Relaxed surfaces of ZnCdS2 (Pna21)

Miller indices refer to the conventional cell with roughly a = 6.8 Å, b = 7.9 Å, c = 6.4 Å. A slab's termination, or an adsorbate's site, needn't be the most stable one. Unless it was free, the lattice is the bulk crystal's, which may come from another functional.

A (010) slab (8 Cd, 16 S and 8 Zn atoms), relaxed in r2SCAN+rVV10:
32
Lattice="6.4774 0 0 0 6.8295 0 0 0 28.5199" pbc="T T F"
S 2.579 3.975 7.061
S 5.562 6.483 7.261
Cd 0.249 4.369 7.713
Zn 3.456 5.914 7.757
S 2.291 0.44 9.188
Zn 6.407 0.535 9.212
Cd 3.211 2.803 9.19
S 5.75 2.773 9.402
S 5.735 6.179 11.141
S 2.301 3.86 11.346
Zn 6.444 3.951 11.298
Cd 3.197 6.229 11.331
Cd 6.436 0.603 13.226
Zn 3.2 2.889 13.25
S 5.528 2.963 13.178
S 2.491 0.669 13.393
S 2.491 4.084 15.126
Cd 6.436 4.018 15.294
Zn 3.2 6.304 15.27
S 5.528 6.377 15.342
S 2.301 0.446 17.174
Zn 6.444 0.536 17.222
Cd 3.197 2.814 17.189
S 5.735 2.765 17.379
S 5.75 6.188 19.118
S 2.291 3.855 19.332
Zn 6.407 3.95 19.308
Cd 3.211 6.217 19.33
Cd 0.249 0.955 20.807
Zn 3.456 2.499 20.762
S 5.562 3.068 21.259
S 2.579 0.56 21.459

A (010) slab (8 Cd, 16 S and 8 Zn atoms), relaxed in r2SCAN+rVV10:
32
Lattice="6.4774 0 0 0 6.8295 0 0 0 28.5158" pbc="T T F"
S 5.567 3.051 7.061
S 2.587 0.547 7.252
Cd 0.224 0.978 7.707
Zn 3.501 2.54 7.752
S 2.5 4.043 9.175
Cd 6.416 4.026 9.215
Zn 3.197 6.291 9.189
S 5.533 6.381 9.409
S 2.291 0.445 11.129
Zn 6.44 0.537 11.316
Cd 3.194 2.808 11.299
S 5.739 2.77 11.354
Zn 6.433 3.949 13.236
Cd 3.196 6.233 13.245
S 5.733 6.175 13.178
S 2.281 3.878 13.386
S 5.52 2.951 15.129
Cd 6.435 0.597 15.271
S 2.494 0.655 15.338
Zn 3.194 2.88 15.28
Cd 6.433 4.021 17.217
S 2.5 4.06 17.162
Zn 3.201 6.292 17.2
S 5.53 6.385 17.387
S 2.295 0.448 19.107
Zn 6.436 0.538 19.327
Cd 3.177 2.804 19.301
S 5.739 2.787 19.34
Zn 0.262 4.289 20.764
Cd 3.463 5.852 20.809
S 5.826 6.283 21.264
S 2.328 3.779 21.455

A (100) slab (8 Cd, 16 S and 8 Zn atoms), relaxed in r2SCAN+rVV10:
32
Lattice="6.4774 0 0 0 7.9562 0 0 0 25.9411" pbc="T T F"
S 5.872 6.864 7.031
S 5.615 3.097 7.175
Cd 3.57 6.934 7.76
Zn 3.533 3.019 7.881
Cd 6.398 1.003 8.301
S 2.296 4.871 8.337
Zn 6.385 4.982 8.251
S 2.488 1.102 8.542
S 5.716 5.073 10.543
S 5.521 0.884 10.735
Zn 3.195 0.995 10.786
Cd 3.181 4.956 10.752
Zn 6.405 6.947 11.741
Cd 6.406 2.991 11.804
S 2.263 7.068 11.766
S 2.465 2.863 11.966
S 5.704 6.842 13.975
Cd 3.167 6.969 14.137
Zn 3.166 2.969 14.2
S 5.502 3.09 14.175
Cd 6.42 0.978 15.189
S 2.282 4.862 15.206
Zn 6.434 4.973 15.155
S 2.478 1.095 15.398
S 5.726 5.08 17.399
S 5.534 0.893 17.604
Cd 3.16 4.981 17.64
Zn 3.147 1.004 17.69
Zn 0.294 6.998 18.06
Cd 0.332 2.956 18.182
S 2.376 7.075 18.766
S 2.633 2.886 18.91

A (110) slab (8 Cd, 16 S and 8 Zn atoms), relaxed in r2SCAN+rVV10 with the first 13 atoms held:
32
Lattice="6.4774 0 0 0 10.4854 0 0 0 24.0638" pbc="T T F"
S 5.774 5.407 10.246
Cd 3.241 5.537 10.212
Cd 0.003 1.076 11.122
S 2.536 1.022 11.245
Zn 3.242 9.308 11.56
S 5.568 9.272 11.692
S 2.329 4.627 12.388
Zn 0.003 4.763 12.372
S 5.568 2.681 12.849
Zn 3.242 2.545 12.865
S 2.329 8.521 13.545
Zn 0.003 8.485 13.678
S 5.774 6.286 13.992
S 2.401 0.283 7.097
S 5.62 8.618 7.552
Zn 0.276 0.055 7.726
Zn 3.491 9.086 8.069
S 2.413 4.206 8.248
S 5.76 1.846 8.796
Cd 3.167 1.912 8.871
Zn 0.355 3.856 8.954
Cd 6.457 7.819 9.776
S 2.535 7.954 9.818
Cd 3.232 6.232 14.159
S 2.51 1.919 15.006
Cd 3.572 10.144 14.957
Cd 6.41 1.643 15.09
S 5.883 9.723 15.539
Cd 0.277 5.068 15.97
Zn 3.561 3.565 16.241
S 2.618 5.579 16.501
S 5.623 3.142 16.965

A (320) slab (24 Cd, 48 S and 24 Zn atoms), relaxed in r2SCAN+rVV10:
96
Lattice="6.4774 0 0 0 27.5005 0 0 0 24.5559" pbc="T T F"
S 5.788 24.569 7.092
S 2.301 27.02 7.051
S 5.545 4.051 7.21
S 2.312 6.222 7.155
S 5.801 17.5 7.177
S 2.558 20.297 7.222
S 5.552 10.698 7.309
S 2.573 13.234 7.325
Cd 3.484 18.071 7.734
Cd 3.444 24.949 7.713
Zn 0.235 26.507 7.743
Zn 3.419 4.398 7.826
Zn 0.183 5.914 7.779
Zn 3.452 11.24 7.85
Cd 0.209 12.816 7.805
Cd 0.256 19.688 7.791
Cd 3.163 0.556 9.162
Cd 6.406 2.837 9.224
Cd 3.18 7.42 9.182
S 5.734 7.436 9.226
Zn 6.404 9.682 9.188
S 2.282 9.788 9.175
Zn 6.43 16.569 9.185
S 5.717 0.388 9.292
Zn 3.201 14.314 9.262
S 2.302 16.47 9.266
Zn 3.177 21.186 9.251
Cd 6.424 23.474 9.256
S 2.479 2.993 9.375
S 5.544 14.418 9.363
S 5.519 21.116 9.459
S 2.488 23.415 9.468
S 5.719 17.761 11.113
S 2.271 20.049 11.105
S 5.723 10.697 11.219
S 2.281 26.753 11.195
Cd 3.182 10.843 11.315
S 2.487 13.294 11.277
Cd 3.178 17.682 11.321
Zn 6.415 19.991 11.302
S 5.514 24.733 11.293
Zn 6.425 26.881 11.294
S 5.529 3.906 11.382
Zn 3.195 4.006 11.371
S 2.502 6.239 11.377
Cd 6.436 6.274 11.388
Cd 6.423 13.142 11.383
Zn 3.18 24.607 11.366
Cd 3.198 0.51 13.168
S 5.74 0.546 13.179
Zn 6.433 2.778 13.185
S 2.291 2.878 13.174
Zn 6.418 9.678 13.19
Cd 6.417 16.603 13.235
Cd 3.184 21.143 13.173
Cd 6.421 23.441 13.241
Zn 3.186 7.404 13.262
S 2.276 9.551 13.263
Zn 3.176 14.294 13.254
S 5.726 20.991 13.279
S 2.484 23.588 13.337
S 5.52 7.532 13.361
S 2.48 16.524 13.443
S 5.51 14.236 13.451
S 5.727 10.87 15.088
S 2.28 13.169 15.097
S 5.718 3.791 15.181
S 2.305 19.866 15.193
Cd 3.167 3.947 15.332
S 2.478 6.397 15.264
Cd 3.185 10.81 15.3
Zn 6.415 13.099 15.305
S 5.54 17.815 15.29
Zn 6.44 19.97 15.294
S 2.495 26.849 15.33
Cd 6.402 6.229 15.394
Zn 3.192 17.716 15.371
S 5.521 24.496 15.381
Zn 3.166 24.602 15.368
Cd 6.418 26.865 15.374
Zn 0.18 2.386 16.73
Zn 0.213 23.045 16.706
Zn 3.421 0.87 16.777
Zn 3.474 7.777 16.813
Cd 0.205 9.336 16.843
Cd 3.494 14.597 16.764
Cd 0.245 16.214 16.822
Cd 3.447 21.468 16.751
S 5.812 21.051 17.231
S 2.313 23.586 17.247
S 2.307 2.733 17.345
S 5.797 13.987 17.334
S 5.551 0.562 17.401
S 2.562 16.784 17.379
S 5.539 7.265 17.505
S 2.549 9.715 17.464

A (120) slab (12 Cd, 24 S and 12 Zn atoms), relaxed in r2SCAN+rVV10:
48
Lattice="6.4774 0 0 0 15.8073 0 0 0 22.6952" pbc="T T F"
S 2.337 15.754 6.991
S 2.587 4.095 7.1
S 2.349 11.679 7.183
S 2.606 7.917 7.291
Cd 0.314 3.934 7.9
Cd 0.274 7.939 7.902
Zn 0.275 11.837 7.901
Zn 0.325 15.734 7.88
Cd 3.145 1.942 8.262
Cd 3.13 13.774 8.304
Zn 3.14 5.946 8.352
Zn 3.124 9.88 8.382
S 5.712 13.801 8.425
S 5.509 10.02 8.48
S 5.697 1.796 8.595
S 5.498 5.922 8.665
S 2.241 5.851 10.558
S 2.267 1.786 10.706
S 2.449 9.981 10.669
Zn 6.413 1.906 10.85
Zn 6.391 5.848 10.846
S 2.478 13.826 10.824
Cd 6.387 9.869 10.896
Cd 6.413 13.84 10.907
Cd 3.174 3.864 11.788
Cd 3.149 7.835 11.799
Zn 3.152 11.856 11.85
Zn 3.174 15.798 11.845
S 5.716 3.878 11.871
S 5.506 0.11 11.989
S 5.688 7.723 12.026
S 5.48 11.853 12.137
S 2.259 11.782 14.03
S 2.458 0.101 14.1
S 2.27 7.684 14.215
S 2.473 3.903 14.27
Zn 6.363 7.824 14.313
Zn 6.379 11.758 14.343
Cd 6.368 3.93 14.391
Cd 6.384 15.762 14.433
Zn 3.564 1.97 14.816
Zn 3.513 5.867 14.795
Cd 3.513 9.766 14.793
Cd 3.553 13.77 14.796
S 5.845 9.787 15.404
S 5.588 6.025 15.512
S 5.826 13.609 15.595
S 5.576 1.95 15.704

A (210) slab (16 Cd, 32 S and 16 Zn atoms), relaxed in r2SCAN+rVV10 with the first 24 atoms held:
64
Lattice="6.4774 0 0 0 17.3161 0 0 0 26.5729" pbc="T T F"
S 5.774 17.108 11.027
Cd 3.241 17.02 11.128
S 2.329 2.058 11.27
Zn 0.003 1.984 11.385
Zn 3.242 6.564 11.97
S 5.568 6.699 11.996
S 2.329 8.693 12.138
Zn 0.003 8.828 12.164
Zn 3.242 13.408 12.749
S 5.568 13.334 12.864
Cd 0.003 15.689 13.006
S 2.536 15.6 13.107
S 5.774 2.767 13.466
Cd 3.241 2.901 13.472
Cd 0.003 5.179 13.8
S 2.536 5.313 13.806
S 5.774 9.797 14.165
Cd 3.241 9.708 14.266
S 2.329 12.063 14.408
Zn 0.003 11.989 14.523
Zn 3.242 16.569 15.108
S 5.568 16.703 15.134
S 2.329 1.382 15.276
Zn 0.003 1.517 15.302
S 5.859 17.297 7.081
S 2.606 2.761 7.427
Cd 3.549 0.504 7.66
S 5.847 7.027 7.783
Cd 0.305 2.085 7.916
S 2.356 9.47 8.029
Cd 3.495 7.331 8.408
Zn 0.282 8.889 8.639
S 5.625 13.913 8.667
S 2.321 16.028 8.957
Zn 6.4 16.058 8.96
Zn 3.52 14.133 9.293
Zn 3.223 3.4 9.551
S 5.569 3.33 9.721
Cd 6.468 5.7 9.821
S 2.537 5.599 9.969
S 5.773 10.093 10.33
Cd 3.214 10.209 10.268
Cd 6.44 12.563 10.591
S 2.521 12.631 10.678
Zn 3.198 6.031 15.954
S 5.551 6.017 16
S 2.529 8.286 16.236
Cd 6.453 8.383 16.207
S 5.755 12.759 16.596
Cd 3.196 12.876 16.675
S 2.527 15.321 16.945
Cd 6.444 15.171 16.994
Zn 0.28 4.5 17.168
S 5.753 2.466 17.318
Cd 3.169 2.509 17.447
S 2.38 4.86 17.741
Zn 3.459 9.657 17.825
Zn 0.221 11.177 17.963
S 5.594 9.284 18.391
S 2.356 11.463 18.571
Zn 3.541 16.538 18.614
Cd 0.302 0.721 18.854
S 5.602 15.926 19.233
S 2.636 1.081 19.461

A (210) slab (32 Cd, 64 S and 32 Zn atoms), relaxed in r2SCAN+rVV10:
128
Lattice="6.4774 0 0 0 34.6322 0 0 0 27.272" pbc="T T F"
S 5.815 34.616 7.058
S 2.558 2.76 7.447
Cd 3.512 0.503 7.673
S 5.786 7 7.777
S 5.842 24.335 7.772
Cd 0.259 2.074 7.93
S 2.299 9.445 8.013
S 2.333 26.801 8.03
Cd 3.443 7.313 8.436
Cd 3.513 24.688 8.412
Zn 0.234 8.853 8.638
Zn 0.271 26.183 8.645
S 5.573 31.215 8.616
S 5.547 13.932 8.677
S 2.313 16.095 8.866
Zn 6.368 33.351 8.912
S 2.284 33.358 8.989
Zn 3.419 14.206 9.324
Zn 3.491 31.465 9.313
Zn 0.18 15.724 9.448
S 5.571 20.521 9.479
Zn 3.174 3.407 9.565
S 5.517 3.306 9.743
Cd 6.389 22.864 9.748
Cd 6.421 5.671 9.805
S 2.485 5.596 10.014
S 2.485 22.951 9.953
Zn 3.489 20.915 10.105
Cd 3.163 10.233 10.229
S 5.717 10.052 10.334
S 5.747 27.405 10.316
Cd 3.194 27.572 10.253
Cd 6.407 12.495 10.539
Cd 6.426 29.871 10.52
S 2.48 12.633 10.704
S 2.492 29.974 10.715
Cd 3.19 17.049 11.015
S 5.742 17.089 11.049
S 5.722 34.381 10.987
Cd 3.178 34.373 11.18
S 2.268 2.086 11.294
Zn 6.407 19.346 11.254
S 2.282 19.403 11.283
Zn 6.408 1.948 11.418
S 5.534 23.991 11.921
Zn 3.177 6.561 12.034
S 5.511 6.696 11.968
Zn 3.198 23.927 11.98
S 2.28 8.712 12.103
S 2.295 26.058 12.122
Zn 6.424 8.829 12.21
Zn 6.432 26.128 12.153
S 5.531 13.315 12.804
Zn 3.196 13.407 12.803
S 5.536 30.631 12.796
Zn 3.209 30.72 12.819
Cd 6.42 32.993 12.994
S 2.501 15.626 13.056
Cd 6.434 15.673 13.057
S 2.485 32.923 13.127
S 5.718 20.073 13.394
S 5.713 2.75 13.486
Cd 3.171 2.91 13.515
Cd 3.184 20.211 13.527
Cd 6.423 5.185 13.745
Cd 6.41 22.487 13.757
S 2.475 22.647 13.786
S 2.479 5.324 13.878
S 5.724 27.106 14.145
Cd 3.195 9.724 14.215
S 5.739 9.771 14.216
Cd 3.182 27.036 14.278
Zn 6.435 11.99 14.469
S 2.292 12.082 14.468
Zn 6.448 29.309 14.453
S 2.298 29.398 14.476
Zn 3.185 16.567 15.062
Zn 3.193 33.901 15.119
S 5.518 16.685 15.169
Zn 6.415 18.836 15.238
S 5.533 33.971 15.15
Zn 6.436 1.47 15.292
S 2.272 18.701 15.304
S 2.295 1.406 15.351
Zn 3.169 23.448 15.854
S 5.521 5.994 15.989
Zn 3.168 6.051 16.018
S 5.506 23.311 15.978
Cd 6.416 25.656 16.092
S 2.503 8.308 16.223
Cd 6.429 8.348 16.257
S 2.484 25.648 16.285
S 5.719 12.764 16.568
S 5.731 30.055 16.557
Cd 3.168 12.902 16.733
Cd 3.187 30.158 16.752
S 2.478 15.344 16.938
Cd 6.401 15.163 17.043
Cd 6.433 32.457 17.019
S 2.508 32.624 16.956
Zn 0.25 4.481 17.167
S 5.723 2.446 17.319
S 5.723 19.801 17.258
Cd 3.15 2.533 17.524
Cd 3.183 19.725 17.467
S 2.278 22.091 17.529
Zn 6.413 21.99 17.707
S 2.333 4.876 17.793
Zn 3.419 9.673 17.824
Zn 0.181 11.191 17.948
Zn 0.253 28.564 17.959
S 5.523 26.671 18.283
S 5.552 9.301 18.406
Zn 3.129 26.678 18.36
S 2.308 11.465 18.595
Zn 3.472 16.543 18.634
Zn 3.509 33.846 18.627
S 2.335 28.814 18.656
Cd 0.204 18.084 18.836
Cd 0.274 0.709 18.86
S 5.572 33.228 19.242
S 5.538 15.952 19.259
Cd 3.497 23.323 19.342
S 2.603 1.062 19.5
S 2.547 18.397 19.495
Cd 0.273 24.894 19.599
S 5.797 22.637 19.825
S 2.576 25.413 20.214

A (110) slab (16 Cd, 32 S and 16 Zn atoms), relaxed in r2SCAN+rVV10:
64
Lattice="6.4774 0 0 0 20.9708 0 0 0 25.237" pbc="T T F"
S 2.326 0.232 7.073
S 5.548 19.078 7.544
Zn 0.21 0.028 7.751
Zn 3.423 19.546 8.08
S 2.33 4.171 8.172
S 2.293 14.581 8.218
Cd 3.127 1.898 8.792
S 5.793 12.171 8.763
S 5.711 1.801 8.863
Zn 0.307 3.81 8.965
Zn 0.237 14.199 9.011
Cd 3.438 12.666 9.245
S 2.566 8.026 9.608
Cd 6.403 18.226 9.736
S 2.474 18.431 9.845
Cd 3.128 5.608 10.062
Cd 3.16 15.998 10.091
S 5.691 5.37 10.232
Cd 0.278 7.636 10.313
S 5.711 15.838 10.28
Cd 6.414 11.547 11.117
S 2.491 1.045 11.173
Cd 6.424 1.027 11.223
S 2.49 11.488 11.261
Zn 3.176 9.225 11.444
S 5.509 19.689 11.647
Zn 3.175 19.823 11.598
S 5.51 9.249 11.725
S 2.282 4.673 12.32
S 2.271 15.124 12.34
Zn 6.419 4.745 12.382
Zn 6.405 15.224 12.446
Zn 3.166 2.569 12.791
S 5.509 2.67 12.897
Zn 3.181 13.048 12.855
S 5.521 13.12 12.917
S 2.271 8.544 13.512
Zn 6.414 18.941 13.639
S 2.27 19.075 13.59
Zn 6.414 8.568 13.793
S 5.728 6.305 13.976
Cd 3.185 16.767 14.014
Cd 3.175 6.247 14.12
S 5.73 16.749 14.064
Cd 3.517 10.157 14.924
S 2.472 1.956 14.957
S 2.453 12.423 15.005
Cd 6.399 1.795 15.146
Cd 6.366 12.185 15.175
S 5.712 20.333 15.392
Cd 3.164 20.537 15.501
S 5.805 9.767 15.629
Cd 0.2 5.127 15.992
Zn 3.475 3.594 16.226
Zn 3.546 13.983 16.272
Cd 6.365 15.896 16.445
S 2.472 15.993 16.374
S 2.554 5.622 16.474
S 5.532 3.212 17.019
S 5.568 13.622 17.065
Zn 0.185 19.218 17.157
Zn 3.449 17.765 17.486
S 2.31 19.686 17.693
S 5.565 17.561 18.165
